Relaxed surfaces of CuNi7La16O32 (P-1)

Miller indices refer to the conventional cell with roughly a = 7.8 Å, b = 15.6 Å, c = 8.8 Å, alpha = 132.0°, beta = 76.3°, gamma = 91.4°. A slab's termination, or an adsorbate's site, needn't be the most stable one. Unless it was free, the lattice is the bulk crystal's, which may come from another functional.

A (010) slab (1 Cu, 16 La, 7 Ni and 32 O atoms, net moment 1 μB), relaxed in r2SCAN+U with the first 24 atoms held:
56
Lattice="7.8124 0 0 2.09 8.5741 0 0 0 26.9628" pbc="T T F"
O 7.589 1.559 11.008
La 7.956 8.553 11.746
La 3.932 8.488 11.806
O 3.945 5.816 11.913
Ni 1.998 5.926 12.011
Ni 5.899 5.939 12.035
O 7.859 6.055 12.119
La 3.86 3.298 12.321
La 7.858 3.407 12.276
O 2.163 1.739 13.249
O 5.843 4.473 13.345
O 2.194 7.676 13.402
O 5.551 1.491 13.517
O 1.961 4.694 13.547
O 5.698 7.396 13.7
La 3.949 5.862 14.582
La 7.772 5.804 14.671
O 7.762 3.096 14.755
Ni 1.903 3.244 14.881
Ni 5.809 3.244 14.881
O 3.855 3.392 15.008
La 3.846 0.684 15.091
La 7.668 0.626 15.18
O 8.009 7.666 16.063
O 7.827 1.997 8.131
O 5.994 6.588 8.268
O 3.88 3.769 8.355
La 2.049 2.49 9.042
La 5.803 2.491 9.014
O 5.838 0.011 9.135
Cu 7.794 0.152 9.074
Ni 5.959 8.404 9.14
O 1.916 0.066 9.239
La 4.146 5.85 9.361
La 7.773 6.025 9.528
O 2.03 7.152 10.312
O 6.111 4.42 10.414
O 3.983 1.679 10.564
O 1.751 4.18 10.641
O 5.975 7.441 10.805
O 1.826 1.76 16.064
O 6.04 5.056 16.168
O 3.819 7.485 16.438
O 5.799 2.004 16.625
O 1.647 4.716 16.555
La 7.922 3.003 17.428
La 3.659 3.144 17.542
O 3.757 0.418 17.621
Ni 5.746 0.236 17.711
Ni 1.844 0.475 17.771
O 7.746 0.498 17.762
La 5.747 6.572 17.923
La 2.045 6.573 18.004
O 3.939 5.203 18.567
O 1.851 2.235 18.654
O 7.801 7.008 18.805

A (010) slab (1 Cu, 16 La, 7 Ni and 32 O atoms, net moment 1 μB), relaxed in r2SCAN+U with the first 24 atoms held:
56
Lattice="7.8124 0 0 2.09 8.5741 0 0 0 26.9628" pbc="T T F"
O 7.589 1.559 9.782
La 7.956 8.553 10.52
La 3.932 8.488 10.58
O 3.945 5.816 10.688
Ni 1.998 5.926 10.786
Ni 5.899 5.939 10.81
O 7.859 6.055 10.894
La 3.86 3.298 11.096
La 7.858 3.407 11.051
O 2.163 1.739 12.024
O 5.843 4.473 12.12
O 2.194 7.676 12.177
O 5.551 1.491 12.292
O 1.961 4.694 12.321
O 5.698 7.396 12.475
La 7.772 5.804 13.446
La 3.949 5.862 13.357
O 7.762 3.096 13.529
Ni 1.903 3.244 13.656
Ni 5.809 3.244 13.656
O 3.855 3.392 13.783
La 3.846 0.684 13.866
La 7.668 0.626 13.955
O 8.009 7.666 14.837
O 7.829 1.982 6.907
O 5.995 6.593 7.044
O 3.885 3.769 7.13
Cu 7.794 0.156 7.848
La 2.051 2.491 7.815
La 5.808 2.489 7.79
O 5.835 0.014 7.91
Ni 5.958 8.407 7.912
O 1.919 0.071 8.015
La 4.147 5.85 8.137
La 7.771 6.029 8.3
O 2.031 7.151 9.083
O 6.113 4.42 9.189
O 3.982 1.683 9.344
O 1.755 4.176 9.419
O 5.974 7.439 9.579
O 1.824 1.747 14.899
O 6.092 5.012 15.004
O 3.797 7.458 15.081
O 1.659 4.768 15.24
O 5.795 2.018 15.352
La 7.842 3.15 16.167
La 3.664 3.27 16.312
Ni 5.748 0.288 16.485
O 3.776 0.498 16.46
O 7.719 0.548 16.585
Ni 1.843 0.763 16.57
La 2.03 6.635 16.712
La 5.751 6.651 16.655
O 3.946 5.332 17.325
O 1.802 2.602 17.423
O 7.792 7.005 17.559

A (010) slab (1 Cu, 16 La, 7 Ni and 32 O atoms, net moment 1 μB), relaxed in r2SCAN+U with the first 17 atoms held:
56
Lattice="7.8124 0 0 2.09 8.5741 0 0 0 26.9628" pbc="T T F"
O 7.829 1.982 6.906
O 5.995 6.593 7.043
O 3.885 3.769 7.129
Cu 7.794 0.156 7.846
La 2.051 2.491 7.814
La 5.808 2.489 7.788
O 5.835 0.014 7.908
Ni 5.958 8.407 7.91
O 1.919 0.071 8.014
La 4.147 5.85 8.136
La 7.771 6.029 8.299
O 2.031 7.151 9.082
O 6.113 4.42 9.188
O 3.982 1.683 9.342
O 1.755 4.176 9.418
O 5.974 7.439 9.577
O 7.589 1.559 9.781
La 5.86 0.019 10.546
La 3.935 8.484 10.537
O 3.941 5.806 10.64
Ni 1.993 5.925 10.702
Ni 5.889 5.961 10.848
O 7.858 6.091 10.869
La 7.827 3.415 11.044
La 3.847 3.294 11.118
O 2.128 1.779 12.001
O 2.19 7.675 12.123
O 5.825 4.504 12.173
O 5.551 1.562 12.322
O 1.956 4.713 12.272
O 5.67 7.424 12.443
La 3.931 5.903 13.316
La 7.76 5.842 13.419
O 7.74 3.115 13.57
Ni 1.894 3.279 13.611
Ni 5.789 3.283 13.755
O 3.839 3.423 13.825
La 7.681 0.642 13.896
La 3.819 0.727 13.886
O 7.888 7.819 14.669
O 1.813 1.801 14.891
O 6.102 5.049 15.024
O 3.79 7.493 15.035
O 1.639 4.851 15.201
O 5.751 2.103 15.441
La 7.828 3.2 16.138
La 3.645 3.302 16.33
Ni 5.724 0.325 16.437
O 3.742 0.534 16.468
O 7.7 0.553 16.51
Ni 1.815 0.812 16.558
La 5.719 6.691 16.638
La 2.04 6.671 16.689
O 3.922 5.381 17.337
O 1.77 2.633 17.427
O 7.785 7.049 17.467

A (010) slab (1 Cu, 16 La, 7 Ni and 32 O atoms, net moment 1 μB), relaxed in r2SCAN+U with the first 17 atoms held:
56
Lattice="7.8124 0 0 2.09 8.5741 0 0 0 26.9628" pbc="T T F"
O 7.792 7.005 6.906
O 1.802 2.602 7.041
O 3.946 5.332 7.139
La 2.03 6.635 7.752
La 5.751 6.651 7.809
O 7.719 0.548 7.88
Ni 1.843 0.763 7.894
Ni 5.748 0.288 7.979
O 3.776 0.498 8.005
La 3.664 3.27 8.152
La 7.842 3.15 8.298
O 5.795 2.018 9.112
O 1.659 4.768 9.224
O 3.797 7.458 9.383
O 6.092 5.012 9.46
O 1.824 1.747 9.565
O 8.009 7.666 9.627
La 7.696 0.591 10.524
La 3.841 0.693 10.557
O 3.862 3.39 10.635
Ni 5.816 3.242 10.719
Ni 1.918 3.225 10.846
O 7.769 3.08 10.893
La 7.797 5.788 11.014
La 3.962 5.87 11.121
O 5.737 7.36 11.966
O 5.565 1.509 12.124
O 1.982 4.658 12.198
O 5.85 4.457 12.293
O 2.216 7.608 12.302
O 2.206 1.716 12.413
La 3.882 3.256 13.318
La 7.854 3.369 13.403
Ni 5.914 5.922 13.596
O 7.887 6.067 13.58
O 3.966 5.763 13.826
Ni 2.019 5.885 13.766
La 3.945 8.46 13.909
La 7.974 8.546 13.877
O 7.723 1.402 14.514
O 5.991 7.396 14.872
O 3.989 1.662 15.096
O 1.709 4.152 15.077
O 6.157 4.336 15.244
O 2.081 7.086 15.45
La 7.787 5.997 16.132
La 4.173 5.831 16.337
O 1.95 0.043 16.468
O 5.858 0.011 16.491
Ni 5.986 8.377 16.532
Cu 7.814 0.123 16.609
La 2.075 2.465 16.641
La 5.791 2.465 16.675
O 3.904 3.737 17.348
O 6.025 6.57 17.419
O 7.833 1.947 17.492

A (010) slab with H added as an adsorbate (1 Cu, 1 H, 16 La, 7 Ni and 32 O atoms), relaxed in r2SCAN+U with the first 17 atoms held:
57
Lattice="7.8124 0 0 2.09 8.5741 0 0 0 26.9628" pbc="T T F"
O 7.829 1.982 6.906
O 5.995 6.593 7.043
O 3.885 3.769 7.129
Cu 7.794 0.156 7.846
La 2.051 2.491 7.814
La 5.808 2.489 7.788
O 5.835 0.014 7.908
Ni 5.958 8.407 7.91
O 1.919 0.071 8.014
La 4.147 5.85 8.136
La 7.771 6.029 8.299
O 2.031 7.151 9.082
O 6.113 4.42 9.188
O 3.982 1.683 9.342
O 1.755 4.176 9.418
O 5.974 7.439 9.577
O 7.589 1.559 9.781
La 5.853 0.024 10.555
O 3.943 5.823 10.644
La 3.934 8.469 10.55
Ni 1.993 5.907 10.681
Ni 5.893 5.959 10.844
O 7.863 6.087 10.852
La 7.816 3.423 11.049
La 3.849 3.28 11.131
O 2.163 1.707 12.114
O 5.817 4.498 12.161
O 1.975 4.652 12.209
O 2.169 7.657 12.156
O 5.504 1.586 12.313
O 5.691 7.424 12.413
La 3.914 5.91 13.302
La 7.798 5.905 13.398
O 7.756 3.069 13.537
Ni 1.907 3.327 13.652
Ni 5.808 3.278 13.731
La 3.79 0.709 13.878
O 3.864 3.461 13.875
La 7.721 0.635 13.952
O 7.832 7.9 14.622
O 3.888 7.6 14.9
O 1.669 5.026 15.036
O 6.235 5.029 15.024
O 1.819 2.076 15.184
O 5.778 2.147 15.477
La 7.797 3.283 16.064
La 3.699 3.226 16.291
Ni 5.76 0.32 16.44
Ni 1.838 0.364 16.449
O 7.728 0.506 16.466
O 3.767 0.617 16.501
La 5.768 6.713 16.658
La 2.085 6.558 16.802
O 4.089 5.257 17.267
O 7.83 7.101 17.488
O 1.537 3.913 17.752
H 1.657 3.894 18.704

A (010) slab with H added as an adsorbate (1 Cu, 1 H, 16 La, 7 Ni and 32 O atoms, net moment 2 μB), relaxed in r2SCAN+U with the first 17 atoms held:
57
Lattice="7.8124 0 0 2.09 8.5741 0 0 0 26.9628" pbc="T T F"
O 7.792 7.005 6.906
O 1.802 2.602 7.041
O 3.946 5.332 7.139
La 2.03 6.635 7.752
La 5.751 6.651 7.809
O 7.719 0.548 7.88
Ni 1.843 0.763 7.894
Ni 5.748 0.288 7.979
O 3.776 0.498 8.005
La 3.664 3.27 8.152
La 7.842 3.15 8.298
O 5.795 2.018 9.112
O 1.659 4.768 9.224
O 3.797 7.458 9.383
O 6.092 5.012 9.46
O 1.824 1.747 9.565
O 8.009 7.666 9.627
La 7.691 0.597 10.53
La 3.85 0.699 10.563
O 3.863 3.37 10.649
Ni 5.818 3.243 10.718
Ni 1.914 3.242 10.829
O 7.767 3.08 10.886
La 7.79 5.805 11.016
La 3.986 5.867 11.119
O 5.766 7.376 11.96
O 5.59 1.492 12.149
O 1.981 4.712 12.129
O 5.854 4.475 12.275
O 2.17 7.693 12.369
O 2.147 1.729 12.464
La 3.874 3.27 13.33
La 7.856 3.38 13.367
Ni 5.921 5.943 13.597
O 7.881 6.021 13.617
Ni 2.023 5.874 13.738
O 3.978 5.821 13.758
La 7.976 8.537 13.923
La 3.909 8.466 13.952
O 7.608 1.554 14.717
O 1.881 4.037 14.927
O 5.956 7.449 14.886
O 4.059 1.706 15.134
O 6.087 4.368 15.189
O 2.087 6.972 15.411
La 7.793 5.951 16.196
La 4.178 5.818 16.289
O 1.916 0.193 16.529
O 5.896 0.085 16.616
La 2.126 2.54 16.62
La 5.897 2.492 16.589
Ni 5.994 8.397 16.581
Cu 0.01 0.009 16.703
O 3.99 3.669 17.31
O 5.981 6.589 17.417
O 7.974 3.81 17.603
H 7.822 4.01 18.532

A (010) slab with H added as an adsorbate (1 Cu, 1 H, 16 La, 7 Ni and 32 O atoms, net moment 2 μB), relaxed in r2SCAN+U with the first 17 atoms held:
57
Lattice="7.8124 0 0 2.09 8.5741 0 0 0 26.9628" pbc="T T F"
O 7.792 7.005 6.906
O 1.802 2.602 7.041
O 3.946 5.332 7.139
La 2.03 6.635 7.752
La 5.751 6.651 7.809
O 7.719 0.548 7.88
Ni 1.843 0.763 7.894
Ni 5.748 0.288 7.979
O 3.776 0.498 8.005
La 3.664 3.27 8.152
La 7.842 3.15 8.298
O 5.795 2.018 9.112
O 1.659 4.768 9.224
O 3.797 7.458 9.383
O 6.092 5.012 9.46
O 1.824 1.747 9.565
O 8.009 7.666 9.627
La 7.678 0.599 10.53
La 3.86 0.71 10.574
O 3.868 3.372 10.64
Ni 5.818 3.245 10.721
Ni 1.921 3.244 10.827
O 7.768 3.077 10.893
La 7.781 5.817 11.021
La 3.983 5.85 11.109
O 5.79 7.374 11.942
O 1.973 4.727 12.109
O 5.597 1.483 12.188
O 5.85 4.477 12.274
O 2.154 1.733 12.448
O 2.104 7.717 12.388
La 7.875 3.384 13.341
La 3.912 3.274 13.392
Ni 5.901 5.947 13.592
Ni 2.001 5.863 13.733
O 3.953 5.914 13.701
O 7.853 5.942 13.661
La 3.905 8.494 13.9
La 7.989 8.494 13.976
O 7.67 1.593 14.759
O 2.016 4.014 14.874
O 5.921 7.476 14.858
O 4.044 1.73 15.22
O 5.875 4.369 15.177
O 2.003 6.946 15.411
La 4.128 5.935 16.202
La 7.738 5.806 16.27
O 1.873 0.103 16.498
La 1.951 2.485 16.574
La 5.997 2.494 16.621
Ni 5.996 8.42 16.56
O 5.89 0.123 16.651
Cu 9.88 8.539 16.726
O 7.927 3.676 17.24
O 5.919 6.594 17.394
O 3.907 3.729 17.623
H 3.999 3.985 18.547

A (010) slab with H added as an adsorbate (1 Cu, 1 H, 16 La, 7 Ni and 32 O atoms, net moment 2 μB), relaxed in r2SCAN+U with the first 17 atoms held:
57
Lattice="7.8124 0 0 2.09 8.5741 0 0 0 26.9628" pbc="T T F"
O 7.792 7.005 6.906
O 1.802 2.602 7.041
O 3.946 5.332 7.139
La 2.03 6.635 7.752
La 5.751 6.651 7.809
O 7.719 0.548 7.88
Ni 1.843 0.763 7.894
Ni 5.748 0.288 7.979
O 3.776 0.498 8.005
La 3.664 3.27 8.152
La 7.842 3.15 8.298
O 5.795 2.018 9.112
O 1.659 4.768 9.224
O 3.797 7.458 9.383
O 6.092 5.012 9.46
O 1.824 1.747 9.565
O 8.009 7.666 9.627
La 7.689 0.593 10.542
La 3.855 0.714 10.572
O 3.866 3.369 10.648
Ni 5.818 3.255 10.708
Ni 1.917 3.252 10.817
O 7.767 3.079 10.883
La 7.79 5.807 11.022
La 3.985 5.866 11.126
O 5.761 7.441 12.039
O 1.973 4.744 12.09
O 5.601 1.5 12.168
O 5.853 4.507 12.24
O 2.143 1.741 12.435
O 2.146 7.705 12.402
La 7.861 3.342 13.343
La 3.893 3.252 13.354
Ni 5.904 5.923 13.608
O 7.863 5.99 13.634
Ni 2.006 5.885 13.708
O 3.956 5.868 13.722
La 3.951 8.513 13.936
La 7.955 8.533 13.962
O 7.668 1.484 14.648
O 1.957 4.025 14.839
O 4.019 1.559 15.051
O 5.955 4.323 15.092
O 5.93 7.27 15.061
O 2.03 6.85 15.5
La 4.077 5.802 16.182
La 7.793 5.803 16.163
O 1.888 0.189 16.512
Ni 5.991 8.516 16.534
O 5.887 0.155 16.629
La 2.005 2.579 16.64
La 5.929 2.566 16.647
Cu 9.888 8.572 16.698
O 7.903 3.76 17.227
O 3.945 3.738 17.258
O 5.936 6.738 17.645
H 5.957 6.777 18.604

A (010) slab (1 Cu, 16 La, 7 Ni and 32 O atoms, net moment 1 μB), relaxed in r2SCAN+U with the first 17 atoms held:
56
Lattice="7.8124 0 0 2.09 8.5741 0 0 0 26.9628" pbc="T T F"
O 7.792 7.005 6.906
O 1.802 2.602 7.041
O 3.946 5.332 7.139
La 2.03 6.635 7.752
La 5.751 6.651 7.809
O 7.719 0.548 7.88
Ni 1.843 0.763 7.894
Ni 5.748 0.288 7.979
O 3.776 0.498 8.005
La 3.664 3.27 8.152
La 7.842 3.15 8.298
O 5.795 2.018 9.112
O 1.659 4.768 9.224
O 3.797 7.458 9.383
O 6.092 5.012 9.46
O 1.824 1.747 9.565
O 8.009 7.666 9.627
La 7.685 0.593 10.532
La 3.86 0.708 10.56
O 3.866 3.371 10.645
Ni 5.819 3.242 10.725
Ni 1.918 3.24 10.833
O 7.769 3.079 10.9
La 7.786 5.805 11.022
La 3.985 5.855 11.113
O 5.784 7.385 11.955
O 1.975 4.727 12.118
O 5.602 1.489 12.162
O 5.852 4.472 12.278
O 2.146 1.739 12.442
O 2.13 7.691 12.37
La 3.892 3.271 13.373
La 7.869 3.353 13.373
Ni 5.904 5.93 13.601
O 7.875 5.954 13.648
Ni 2.006 5.875 13.721
O 3.942 5.881 13.719
La 3.948 8.486 13.901
La 7.952 8.509 13.936
O 7.672 1.51 14.757
O 5.94 7.452 14.841
O 1.97 4.047 14.852
O 4.032 1.64 15.139
O 5.938 4.38 15.15
O 2.017 6.97 15.404
La 4.149 5.828 16.277
La 7.732 5.778 16.269
O 1.852 0.124 16.503
Ni 5.996 8.418 16.511
Cu 9.877 8.521 16.515
O 5.924 0.098 16.627
La 2.045 2.582 16.626
La 5.873 2.581 16.666
O 7.899 3.649 17.236
O 3.93 3.734 17.305
O 5.955 6.625 17.376
